Relaxed structures from a DFT study of these cases:
- bis(cyclopentadienyl)ruthenium adsorbed on a full inhibitor layer of acetic acid (bound by AcOH → C2H3O2* + ½ H2; 5.6 per nm²) on bare TiN(100)
- the reaction RuCp2 → C10H9Ru* + H* (by C-H scission, with the H going to the surface's N; RuCp2 = bis(cyclopentadienyl)ruthenium) at a full inhibitor layer of acetic acid (bound by AcOH → C2H3O2* + ½ H2; 5.6 per nm²) on bare TiN(100)
- the reaction [C2H3O2]* + RuCp2 → C5H5* + [C2H3O2]Ru(C5H5)* (RuCp2 = bis(cyclopentadienyl)ruthenium) at a full inhibitor layer of acetic acid (bound by AcOH → C2H3O2* + ½ H2; 5.6 per nm²) on bare TiN(100)
- the reaction RuCp2 → C10H9Ru* + H* (by C-H scission, on the surface's metal atoms; RuCp2 = bis(cyclopentadienyl)ruthenium) at a full inhibitor layer of acetic acid (bound by AcOH → C2H3O2* + ½ H2; 5.6 per nm²) on bare TiN(100)
- bis(cyclopentadienyl)ruthenium adsorbed on a full inhibitor layer of acetic acid (bound by AcOH → C2H3O2* + ½ H2; 5.6 per nm²), less one molecule per cell, on bare TiN(100)
- the reaction RuCp2 → C10H9Ru* + H* (by C-H scission, on the surface's metal atoms; RuCp2 = bis(cyclopentadienyl)ruthenium) at a full inhibitor layer of acetic acid (bound by AcOH → C2H3O2* + ½ H2; 5.6 per nm²), less one molecule per cell, on bare TiN(100)
- the reaction RuCp2 → C10H9Ru* + H* (by C-H scission, with the H going to the surface's N; RuCp2 = bis(cyclopentadienyl)ruthenium) at a full inhibitor layer of acetic acid (bound by AcOH → C2H3O2* + ½ H2; 5.6 per nm²), less one molecule per cell, on bare TiN(100)

They can include metastable forms and reference structures, such as a clean host or a free molecule. Learned potentials proposed many of the starting structures, and made any amorphous part.

A slab (C28H37N80O18RuTi80), relaxed in r2SCAN+rVV10 with the first 80 atoms held:
244
Lattice="13.3585 0 0 0 13.3585 0 0 0 27.5" pbc="T T F"
N 0 0 6
N 6.679 0 6
Ti 4.676 0.668 6
Ti 11.355 0.668 6
N 2.672 1.336 6
N 9.351 1.336 6
Ti 0.668 2.004 6
Ti 7.347 2.004 6
N 5.343 2.672 6
N 12.023 2.672 6
Ti 3.34 3.34 6
Ti 10.019 3.34 6
N 1.336 4.008 6
N 8.015 4.008 6
Ti 6.011 4.676 6
Ti 12.691 4.676 6
N 4.008 5.343 6
N 10.687 5.343 6
Ti 2.004 6.011 6
Ti 8.683 6.011 6
N 0 6.679 6
N 6.679 6.679 6
Ti 4.676 7.347 6
Ti 11.355 7.347 6
N 2.672 8.015 6
N 9.351 8.015 6
Ti 0.668 8.683 6
Ti 7.347 8.683 6
N 5.343 9.351 6
N 12.023 9.351 6
Ti 3.34 10.019 6
Ti 10.019 10.019 6
N 1.336 10.687 6
N 8.015 10.687 6
Ti 6.011 11.355 6
Ti 12.691 11.355 6
N 4.008 12.023 6
N 10.687 12.023 6
Ti 2.004 12.691 6
Ti 8.683 12.691 6
Ti 0 0 8.112
Ti 6.679 0 8.112
N 4.676 0.668 8.112
N 11.355 0.668 8.112
Ti 2.672 1.336 8.112
Ti 9.351 1.336 8.112
N 0.668 2.004 8.112
N 7.347 2.004 8.112
Ti 5.343 2.672 8.112
Ti 12.023 2.672 8.112
N 3.34 3.34 8.112
N 10.019 3.34 8.112
Ti 1.336 4.008 8.112
Ti 8.015 4.008 8.112
N 6.011 4.676 8.112
N 12.691 4.676 8.112
Ti 4.008 5.343 8.112
Ti 10.687 5.343 8.112
N 2.004 6.011 8.112
N 8.683 6.011 8.112
Ti 0 6.679 8.112
Ti 6.679 6.679 8.112
N 4.676 7.347 8.112
N 11.355 7.347 8.112
Ti 2.672 8.015 8.112
Ti 9.351 8.015 8.112
N 0.668 8.683 8.112
N 7.347 8.683 8.112
Ti 5.343 9.351 8.112
Ti 12.023 9.351 8.112
N 3.34 10.019 8.112
N 10.019 10.019 8.112
Ti 1.336 10.687 8.112
Ti 8.015 10.687 8.112
N 6.011 11.355 8.112
N 12.691 11.355 8.112
Ti 4.008 12.023 8.112
Ti 10.687 12.023 8.112
N 2.004 12.691 8.112
N 8.683 12.691 8.112
Ti 11.366 0.649 10.243
Ti 4.673 0.67 10.223
N 9.356 1.332 10.246
Ti 0.672 2.002 10.231
Ti 7.342 1.998 10.219
N 5.344 2.672 10.247
Ti 3.341 3.347 10.222
Ti 10.017 3.356 10.233
N 8.014 4.002 10.249
Ti 6.014 4.677 10.208
Ti 12.695 4.684 10.247
Ti 2 6.011 10.226
Ti 8.68 6.005 10.223
Ti 11.358 7.34 10.225
Ti 4.665 7.356 10.222
Ti 0.669 8.686 10.225
Ti 7.346 8.68 10.224
Ti 3.343 10.024 10.233
Ti 10.016 10.016 10.222
Ti 6.012 11.356 10.217
Ti 12.691 11.358 10.221
Ti 2.006 12.699 10.226
Ti 8.68 12.673 10.235
N 0.004 0 10.262
N 2.673 1.343 10.256
N 12.022 2.671 10.255
N 1.334 4.007 10.259
N 4.007 5.348 10.251
N 10.688 5.345 10.258
N 0.002 6.681 10.259
N 6.675 6.681 10.25
N 2.668 8.02 10.259
N 9.35 8.009 10.254
N 12.021 9.35 10.253
N 5.342 9.353 10.256
N 1.34 10.691 10.252
N 8.013 10.681 10.254
N 4.008 12.026 10.256
N 10.685 12.017 10.26
N 6.681 13.357 10.253
Ti 9.364 1.322 12.246
N 6.006 4.676 12.237
N 6.013 11.357 12.246
N 4.671 0.703 12.287
N 0.648 1.992 12.309
N 7.364 1.974 12.295
Ti 5.354 2.674 12.348
Ti 12.016 2.672 12.272
N 10.011 3.338 12.348
N 3.368 3.359 12.291
Ti 8.005 3.993 12.349
N 2.017 5.991 12.289
N 8.651 5.993 12.296
N 4.658 7.378 12.286
N 11.377 7.362 12.287
N 7.354 8.647 12.287
N 0.657 8.713 12.295
N 9.989 9.992 12.281
N 12.691 11.352 12.252
N 2.04 12.711 12.286
N 11.356 0.661 12.384
Ti 2.673 1.363 12.366
Ti 1.341 4.005 12.371
N 12.691 4.673 12.376
Ti 4.014 5.347 12.354
Ti 10.68 5.35 12.368
Ti 0.005 6.678 12.375
Ti 6.671 6.67 12.354
Ti 2.661 8.029 12.375
Ti 9.34 7.999 12.36
Ti 5.339 9.357 12.366
Ti 12.025 9.354 12.357
N 3.345 10.028 12.363
Ti 1.35 10.691 12.356
Ti 8.012 10.675 12.364
Ti 4.016 12.044 12.368
Ti 10.682 12.011 12.376
N 8.683 12.685 12.37
Ti 0 13.346 12.377
Ti 6.685 13.354 12.362
O 2.593 1.719 14.411
O 5.64 2.821 14.399
O 1.57 3.724 14.395
O 7.635 3.848 14.367
O 4.31 5.556 14.383
O 10.521 5.724 14.374
O 6.318 6.567 14.383
O 0.321 6.84 14.39
O 9.468 7.707 14.402
O 2.331 7.85 14.395
O 5.689 9.497 14.389
O 11.824 9.614 14.379
O 7.716 10.469 14.379
O 1.264 10.97 14.38
O 10.766 11.595 14.391
O 4.316 12.28 14.391
O 0.276 12.982 14.375
O 6.346 13.246 14.388
C 5.254 6.182 14.947
C 2.169 2.77 14.971
C 6.653 3.317 14.964
C 10.002 6.711 14.968
C 1.333 7.33 14.97
C 6.728 9.935 14.959
C 11.19 10.546 14.953
C 0.864 12.022 14.95
C 5.288 12.853 14.96
H 9.6 3.661 15.128
H 12.262 4.057 15.212
C 10.338 2.909 15.332
C 11.756 3.115 15.361
H 9.114 1.039 15.606
C 10.082 1.524 15.583
C 12.366 1.858 15.669
C 11.337 0.883 15.808
H 0.061 1.658 15.753
H 11.483 13.193 15.983
C 2.415 2.928 16.446
C 5.07 6.535 16.394
H 4.503 7.471 16.412
C 10.888 10.366 16.413
C 1.14 12.169 16.419
C 5.159 13.122 16.432
H 4.595 0.695 16.53
C 6.733 3.283 16.465
C 10.062 6.694 16.469
C 1.366 7.25 16.469
H 10.014 9.712 16.469
C 6.817 9.792 16.452
H 2.072 12.737 16.503
H 3.345 3.494 16.552
H 1.903 6.336 16.737
H 7.362 8.866 16.654
H 7.569 2.641 16.757
H 6.965 4.283 16.837
H 10.155 5.669 16.828
H 10.954 7.249 16.771
H 2.534 1.962 16.932
H 5.811 2.914 16.906
H 1.608 3.498 16.906
H 4.487 5.774 16.912
H 6.027 6.698 16.885
H 0.357 7.186 16.872
H 9.192 7.19 16.897
H 1.906 8.099 16.885
H 5.827 9.716 16.897
H 11.717 9.87 16.917
H 7.382 10.619 16.88
H 1.286 11.197 16.885
H 10.644 11.312 16.892
H 4.598 12.328 16.921
H 0.351 12.735 16.914
H 6.136 13.257 16.892
Ru 11.06 2.423 17.318
H 9.282 4.302 18.695
H 11.93 4.83 18.724
C 10.071 3.588 18.872
C 11.472 3.867 18.893
C 9.897 2.195 19.142
H 8.954 1.673 19.2
C 12.163 2.648 19.18
C 11.189 1.615 19.335
H 13.232 2.531 19.269
H 11.392 0.58 19.562

A slab (C28H37N80O18RuTi80), relaxed in r2SCAN+rVV10 with the first 80 atoms held:
244
Lattice="13.3585 0 0 0 13.3585 0 0 0 27.5" pbc="T T F"
N 0 0 6
N 6.679 0 6
Ti 4.676 0.668 6
Ti 11.355 0.668 6
N 2.672 1.336 6
N 9.351 1.336 6
Ti 0.668 2.004 6
Ti 7.347 2.004 6
N 5.343 2.672 6
N 12.023 2.672 6
Ti 3.34 3.34 6
Ti 10.019 3.34 6
N 1.336 4.008 6
N 8.015 4.008 6
Ti 6.011 4.676 6
Ti 12.691 4.676 6
N 4.008 5.343 6
N 10.687 5.343 6
Ti 2.004 6.011 6
Ti 8.683 6.011 6
N 0 6.679 6
N 6.679 6.679 6
Ti 4.676 7.347 6
Ti 11.355 7.347 6
N 2.672 8.015 6
N 9.351 8.015 6
Ti 0.668 8.683 6
Ti 7.347 8.683 6
N 5.343 9.351 6
N 12.023 9.351 6
Ti 3.34 10.019 6
Ti 10.019 10.019 6
N 1.336 10.687 6
N 8.015 10.687 6
Ti 6.011 11.355 6
Ti 12.691 11.355 6
N 4.008 12.023 6
N 10.687 12.023 6
Ti 2.004 12.691 6
Ti 8.683 12.691 6
Ti 0 0 8.112
Ti 6.679 0 8.112
N 4.676 0.668 8.112
N 11.355 0.668 8.112
Ti 2.672 1.336 8.112
Ti 9.351 1.336 8.112
N 0.668 2.004 8.112
N 7.347 2.004 8.112
Ti 5.343 2.672 8.112
Ti 12.023 2.672 8.112
N 3.34 3.34 8.112
N 10.019 3.34 8.112
Ti 1.336 4.008 8.112
Ti 8.015 4.008 8.112
N 6.011 4.676 8.112
N 12.691 4.676 8.112
Ti 4.008 5.343 8.112
Ti 10.687 5.343 8.112
N 2.004 6.011 8.112
N 8.683 6.011 8.112
Ti 0 6.679 8.112
Ti 6.679 6.679 8.112
N 4.676 7.347 8.112
N 11.355 7.347 8.112
Ti 2.672 8.015 8.112
Ti 9.351 8.015 8.112
N 0.668 8.683 8.112
N 7.347 8.683 8.112
Ti 5.343 9.351 8.112
Ti 12.023 9.351 8.112
N 3.34 10.019 8.112
N 10.019 10.019 8.112
Ti 1.336 10.687 8.112
Ti 8.015 10.687 8.112
N 6.011 11.355 8.112
N 12.691 11.355 8.112
Ti 4.008 12.023 8.112
Ti 10.687 12.023 8.112
N 2.004 12.691 8.112
N 8.683 12.691 8.112
Ti 4.675 0.67 10.223
Ti 11.366 0.651 10.239
N 9.356 1.332 10.247
Ti 0.671 2.005 10.231
Ti 7.343 2.001 10.22
N 5.344 2.672 10.246
Ti 3.342 3.346 10.221
Ti 10.018 3.356 10.243
Ti 6.017 4.676 10.211
Ti 2 6.012 10.226
Ti 8.682 6.002 10.228
Ti 11.358 7.337 10.227
Ti 4.666 7.356 10.223
Ti 0.67 8.686 10.227
Ti 7.344 8.681 10.223
Ti 3.342 10.023 10.236
Ti 10.015 10.015 10.218
Ti 6.01 11.356 10.216
Ti 12.692 11.355 10.217
Ti 2.007 12.698 10.225
Ti 8.678 12.674 10.234
N 0.004 0 10.254
N 6.681 -0.001 10.254
N 2.673 1.342 10.255
N 12.021 2.671 10.257
N 1.334 4.009 10.259
N 8.016 4.002 10.257
Ti 12.693 4.683 10.252
N 4.008 5.348 10.251
N 10.688 5.344 10.267
N 0.002 6.681 10.26
N 6.676 6.68 10.252
N 2.669 8.02 10.26
N 9.35 8.008 10.251
N 12.022 9.348 10.251
N 5.341 9.353 10.256
N 1.34 10.69 10.254
N 8.012 10.682 10.252
N 4.008 12.025 10.256
N 10.684 12.017 10.253
Ti 9.362 1.321 12.245
N 6.009 4.675 12.242
N 6.012 11.358 12.248
N 12.69 11.35 12.249
N 4.67 0.703 12.287
N 0.65 1.991 12.306
N 7.364 1.974 12.295
Ti 5.354 2.673 12.347
Ti 12.017 2.67 12.281
N 3.369 3.359 12.288
N 2.017 5.992 12.293
N 8.651 5.994 12.305
N 4.657 7.378 12.288
N 11.377 7.366 12.284
N 7.353 8.65 12.287
N 0.657 8.715 12.296
N 9.99 9.994 12.277
N 2.037 12.712 12.289
N 11.355 0.653 12.358
Ti 2.672 1.362 12.364
N 10.015 3.332 12.378
Ti 1.343 4.007 12.372
Ti 8.011 3.99 12.368
N 12.692 4.674 12.382
Ti 4.014 5.347 12.353
Ti 10.675 5.355 12.385
Ti 0.008 6.677 12.376
Ti 6.671 6.667 12.357
Ti 2.662 8.027 12.376
Ti 9.335 8.009 12.354
Ti 5.342 9.358 12.367
Ti 12.023 9.354 12.353
N 3.344 10.029 12.365
Ti 1.347 10.695 12.361
Ti 8.011 10.679 12.361
Ti 4.014 12.044 12.366
Ti 10.68 12.005 12.359
N 8.683 12.685 12.371
Ti 0.001 13.342 12.358
Ti 6.683 13.354 12.363
O 2.59 1.718 14.411
O 5.625 2.826 14.383
O 1.577 3.727 14.389
O 7.637 3.826 14.392
O 4.305 5.557 14.38
O 10.543 5.808 14.381
O 6.315 6.565 14.385
O 0.307 6.868 14.392
O 9.478 7.782 14.391
O 2.32 7.873 14.398
O 5.697 9.497 14.392
O 11.846 9.624 14.393
O 7.722 10.474 14.376
O 1.245 11 14.393
O 10.789 11.604 14.371
O 4.312 12.275 14.389
O 0.237 13.003 14.366
O 6.341 13.243 14.39
C 5.247 6.183 14.946
H 13.239 1.821 14.997
C 2.169 2.771 14.971
C 6.628 3.327 14.966
C 10.089 6.832 14.961
C 1.293 7.414 14.971
C 6.741 9.929 14.958
C 11.26 10.589 14.959
C 0.826 12.049 14.954
C 5.288 12.836 14.961
C 12.22 2.081 15.226
H 11.233 0.073 15.278
C 11.159 1.138 15.408
C 11.693 3.394 15.447
H 12.243 4.32 15.368
C 9.971 1.868 15.712
C 10.304 3.257 15.754
H 8.994 1.436 15.88
H 9.609 4.062 15.912
C 2.375 2.931 16.449
C 5.064 6.548 16.39
C 10.341 6.945 16.437
H 4.69 7.576 16.399
C 6.844 9.759 16.447
C 11.074 10.532 16.449
C 1.062 12.213 16.427
C 5.178 13.071 16.441
C 6.626 3.303 16.47
C 1.197 7.567 16.462
H 1.997 12.771 16.53
H 4.746 0.71 16.57
H 3.105 3.731 16.591
H 11.284 7.487 16.551
H 7.288 8.776 16.626
H 10.112 10.046 16.632
H 0.612 8.472 16.652
H 6.967 2.317 16.795
H 5.614 3.445 16.849
H 2.741 2.012 16.903
H 1.437 3.242 16.911
H 7.304 4.052 16.876
H 4.327 5.904 16.869
H 10.457 5.962 16.892
H 6.013 6.525 16.923
H 0.669 6.719 16.897
H 9.554 7.519 16.926
H 2.182 7.691 16.907
H 5.859 9.78 16.911
H 11.856 9.939 16.921
H 7.497 10.519 16.875
H 1.179 11.248 16.917
H 11.034 11.537 16.867
H 4.516 12.34 16.902
H 0.262 12.804 16.875
H 6.162 13.061 16.908
Ru 11.465 2.216 17.273
H 0.626 1.407 18.537
C 12.98 1.731 18.766
C 12.553 3.085 18.95
H 13.179 3.963 18.886
H 11.847 13.161 18.905
C 11.848 0.881 18.958
C 10.72 1.709 19.255
C 11.157 3.07 19.255
H 9.716 1.365 19.459
H 10.543 3.935 19.459

A slab (C28H37N80O18RuTi80), relaxed in r2SCAN+rVV10 with the first 80 atoms held:
244
Lattice="13.3585 0 0 0 13.3585 0 0 0 27.5" pbc="T T F"
N 0 0 6
N 6.679 0 6
Ti 4.676 0.668 6
Ti 11.355 0.668 6
N 2.672 1.336 6
N 9.351 1.336 6
Ti 0.668 2.004 6
Ti 7.347 2.004 6
N 5.343 2.672 6
N 12.023 2.672 6
Ti 3.34 3.34 6
Ti 10.019 3.34 6
N 1.336 4.008 6
N 8.015 4.008 6
Ti 6.011 4.676 6
Ti 12.691 4.676 6
N 4.008 5.343 6
N 10.687 5.343 6
Ti 2.004 6.011 6
Ti 8.683 6.011 6
N 0 6.679 6
N 6.679 6.679 6
Ti 4.676 7.347 6
Ti 11.355 7.347 6
N 2.672 8.015 6
N 9.351 8.015 6
Ti 0.668 8.683 6
Ti 7.347 8.683 6
N 5.343 9.351 6
N 12.023 9.351 6
Ti 3.34 10.019 6
Ti 10.019 10.019 6
N 1.336 10.687 6
N 8.015 10.687 6
Ti 6.011 11.355 6
Ti 12.691 11.355 6
N 4.008 12.023 6
N 10.687 12.023 6
Ti 2.004 12.691 6
Ti 8.683 12.691 6
Ti 0 0 8.112
Ti 6.679 0 8.112
N 4.676 0.668 8.112
N 11.355 0.668 8.112
Ti 2.672 1.336 8.112
Ti 9.351 1.336 8.112
N 0.668 2.004 8.112
N 7.347 2.004 8.112
Ti 5.343 2.672 8.112
Ti 12.023 2.672 8.112
N 3.34 3.34 8.112
N 10.019 3.34 8.112
Ti 1.336 4.008 8.112
Ti 8.015 4.008 8.112
N 6.011 4.676 8.112
N 12.691 4.676 8.112
Ti 4.008 5.343 8.112
Ti 10.687 5.343 8.112
N 2.004 6.011 8.112
N 8.683 6.011 8.112
Ti 0 6.679 8.112
Ti 6.679 6.679 8.112
N 4.676 7.347 8.112
N 11.355 7.347 8.112
Ti 2.672 8.015 8.112
Ti 9.351 8.015 8.112
N 0.668 8.683 8.112
N 7.347 8.683 8.112
Ti 5.343 9.351 8.112
Ti 12.023 9.351 8.112
N 3.34 10.019 8.112
N 10.019 10.019 8.112
Ti 1.336 10.687 8.112
Ti 8.015 10.687 8.112
N 6.011 11.355 8.112
N 12.691 11.355 8.112
Ti 4.008 12.023 8.112
Ti 10.687 12.023 8.112
N 2.004 12.691 8.112
N 8.683 12.691 8.112
Ti 4.68 0.667 10.215
Ti 11.375 0.673 10.237
N 9.354 1.331 10.245
Ti 0.642 2.013 10.246
Ti 7.34 2.002 10.214
N 5.344 2.671 10.242
Ti 3.338 3.343 10.22
Ti 10.047 3.346 10.242
N 8.019 4 10.246
Ti 6.01 4.676 10.197
N 4.008 5.348 10.244
Ti 1.996 6.01 10.228
Ti 8.683 6.001 10.22
N 6.677 6.681 10.244
Ti 11.363 7.339 10.231
Ti 4.668 7.355 10.212
Ti 0.665 8.682 10.223
Ti 7.345 8.686 10.216
Ti 3.348 10.023 10.221
Ti 10.017 10.015 10.214
N 1.341 10.69 10.241
N 8.014 10.684 10.25
Ti 6.012 11.357 10.214
Ti 12.686 11.357 10.211
N 4.007 12.025 10.249
Ti 2.006 12.702 10.218
Ti 8.679 12.673 10.23
N 6.682 -0.001 10.252
N 2.668 1.341 10.257
N 12.022 2.674 10.275
N 1.332 4.006 10.269
Ti 12.686 4.662 10.278
N 10.69 5.345 10.268
N 0 6.672 10.273
N 2.671 8.019 10.253
N 9.35 8.011 10.25
N 5.345 9.353 10.251
N 12.02 9.351 10.251
N 10.684 12.024 10.256
N 0.006 13.356 10.263
Ti 9.339 1.317 12.239
N 6.011 4.676 12.23
N 12.691 11.347 12.238
N 6.012 11.357 12.242
N 4.673 0.696 12.276
N 0.644 1.982 12.321
N 7.363 1.972 12.294
Ti 5.346 2.682 12.342
N 10.001 3.336 12.338
N 3.383 3.354 12.292
Ti 7.985 3.982 12.341
Ti 4.033 5.363 12.345
N 2.03 5.996 12.29
N 8.638 5.997 12.292
Ti 6.679 6.667 12.344
N 4.664 7.379 12.283
N 11.374 7.374 12.295
N 0.662 8.723 12.302
N 7.349 8.657 12.271
N 3.356 10.029 12.338
N 9.988 9.999 12.286
Ti 1.35 10.666 12.334
N 2.044 12.706 12.281
N 11.351 0.643 12.377
Ti 2.685 1.332 12.363
Ti 1.442 3.985 12.368
Ti 10.583 5.382 12.369
Ti 0.038 6.781 12.379
Ti 2.694 8.025 12.366
Ti 9.339 8.03 12.354
Ti 5.346 9.358 12.361
Ti 12.002 9.379 12.367
Ti 8.012 10.685 12.361
Ti 4.011 12.036 12.357
Ti 10.68 12.021 12.37
N 8.676 12.686 12.365
Ti 0.022 13.315 12.38
Ti 6.676 13.356 12.363
Ti 11.987 2.57 12.529
N 12.703 4.701 12.544
H 12.632 4.546 13.571
O 0.284 12.888 14.35
O 2.638 1.682 14.378
O 5.663 2.822 14.394
O 1.708 3.727 14.399
O 7.667 3.835 14.362
O 4.305 5.55 14.362
O 10.335 5.694 14.372
O 6.308 6.566 14.388
O 0.342 6.983 14.417
O 9.353 7.711 14.372
O 2.373 7.937 14.368
O 5.699 9.489 14.382
O 11.82 9.672 14.381
O 7.722 10.467 14.37
O 1.313 10.905 14.366
O 10.788 11.666 14.379
O 4.298 12.248 14.371
O 6.319 13.231 14.389
C 11.769 2.519 14.707
C 2.348 2.784 14.94
C 5.236 6.181 14.94
C 9.65 6.604 14.916
C 0.903 11.956 14.932
H 9.639 3.15 15.021
C 6.702 3.27 14.956
C 1.301 7.608 14.958
C 6.744 9.915 14.952
C 11.217 10.628 14.955
C 5.275 12.797 14.956
H 0.261 1.488 15.42
C 10.487 2.582 15.372
C 12.588 1.732 15.593
H 8.009 6.388 16.181
H 3.933 2.821 16.299
C 2.851 2.953 16.341
H 0.854 5.138 16.282
C 9.095 6.347 16.281
C 6.827 3.094 16.443
H 11.826 6.302 16.36
C 5.012 6.54 16.379
H 4.51 7.512 16.373
C 1.188 8.02 16.396
C 6.854 9.735 16.438
C 10.959 10.494 16.427
C 1.155 12.117 16.404
C 5.169 12.967 16.444
H 1.492 9.064 16.464
H 10.034 9.919 16.53
H 4.657 0.557 16.626
C 10.508 1.803 16.571
H 6.97 2.028 16.638
H 9.411 5.369 16.633
H 7.404 8.805 16.607
H 1.56 13.114 16.585
C 11.819 1.259 16.703
H 2.606 3.931 16.74
Ru 11.967 3.407 16.787
H 7.68 3.646 16.83
H 0.18 7.878 16.772
H 1.845 11.358 16.763
H 5.911 3.401 16.947
H 4.352 5.818 16.858
H 5.948 6.639 16.925
H 5.872 9.647 16.897
H 11.759 9.936 16.911
H 7.425 10.551 16.878
H 10.814 11.472 16.882
H 0.208 12.045 16.941
H 4.567 12.17 16.876
H 6.155 13.008 16.903
H 2.436 2.17 16.977
C 0.107 4.965 17.041
H 9.407 7.13 16.976
H 1.878 7.426 17
C 12.175 5.577 17.076
H 9.686 1.657 17.258
H 12.172 0.639 17.515
C 0.188 4.047 18.131
C 11.459 5.037 18.185
H 1.029 3.423 18.389
H 10.463 5.301 18.501
C 12.301 4.083 18.829
H 12.044 3.495 19.698
